Relaxed crystal structures

LiH2PO4 (Fdd2), relaxed in PBEsol:
{"group": "Fdd2", "cell": {"a": 9.335, "b": 9.298, "c": 6.677}, "sites": [["Li", "8a", 0, 0, 0], ["H", "16b", 0.0104, 0.2087, 0.5346], ["P", "8a", 0, 0, 0.401], ["O", "16b", 0.0637, 0.3761, 0.0349], ["O", "16b", 0.1218, 0.0628, 0.2732]]}

Li2HPO4 (Pmn21), relaxed in r2SCAN:
{"group": "Pmn2_1", "cell": {"a": 6.589, "b": 5.182, "c": 4.62}, "sites": [["Li", "4b", 0.2462, 0.1769, 0], ["H", "2a", 0, 0.593, 0.1771], ["P", "2a", 0, 0.3029, 0.5171], ["O", "2a", 0, 0.3342, 0.8439], ["O", "2a", 0, 0.6002, 0.3894], ["O", "4b", 0.193, 0.1764, 0.4076]]}

LiH2PO4 (Cc), relaxed in r2SCAN:
{"group": "Cc", "cell": {"a": 8.589, "b": 7.029, "c": 5.182, "beta": 96.28}, "sites": [["Li", "4a", 0, 0.1328, 0], ["H", "4a", 0.1517, 0.4585, 0.7122], ["H", "4a", 0.293, 0.0119, 0.6202], ["P", "4a", 0.3196, 0.277, 0.9478], ["O", "4a", 0.1715, 0.4167, 0.8925], ["O", "4a", 0.2348, 0.1134, 0.0869], ["O", "4a", 0.3731, 0.2045, 0.6981], ["O", "4a", 0.4409, 0.3772, 0.1289]]}

Li2HPO4 (Pmn21), relaxed in PBEsol:
{"group": "Pmn2_1", "cell": {"a": 6.673, "b": 5.215, "c": 4.535}, "sites": [["Li", "4b", 0.2497, 0.1801, 0], ["H", "2a", 0, 0.5756, 0.1631], ["P", "2a", 0, 0.3043, 0.5235], ["O", "2a", 0, 0.3439, 0.8578], ["O", "2a", 0, 0.5962, 0.3832], ["O", "4b", 0.1919, 0.1743, 0.4181]]}

Li2HPO4 (Pnma), relaxed in r2SCAN:
{"group": "Pnma", "cell": {"a": 10.395, "b": 6.678, "c": 4.622}, "sites": [["Li", "8d", 0.1615, 0.5061, 0.2891], ["H", "4c", 0.5381, 0.25, -0.0426], ["P", "4c", 0.4002, 0.25, 0.3067], ["O", "8d", 0.3358, 0.06, 0.2], ["O", "4c", 0.5463, 0.25, 0.1696], ["O", "4c", 0.4188, 0.25, 0.6331]]}

Li2HPO4 (P21), relaxed in r2SCAN:
{"group": "P2_1", "cell": {"a": 4.802, "b": 7.74, "c": 5.068, "beta": 117.16}, "sites": [["Li", "2a", 0.1685, 0, 0.0266], ["Li", "2a", 0.2005, 0.3001, 0.6859], ["H", "2a", 0.3323, 0.6471, 0.6022], ["P", "2a", 0.4877, 0.9225, 0.6829], ["O", "2a", 0.2017, 0.3716, 0.0574], ["O", "2a", 0.2469, 0.7647, 0.6063], ["O", "2a", 0.3197, 0.0673, 0.7517], ["O", "2a", 0.4719, 0.4584, 0.5969]]}
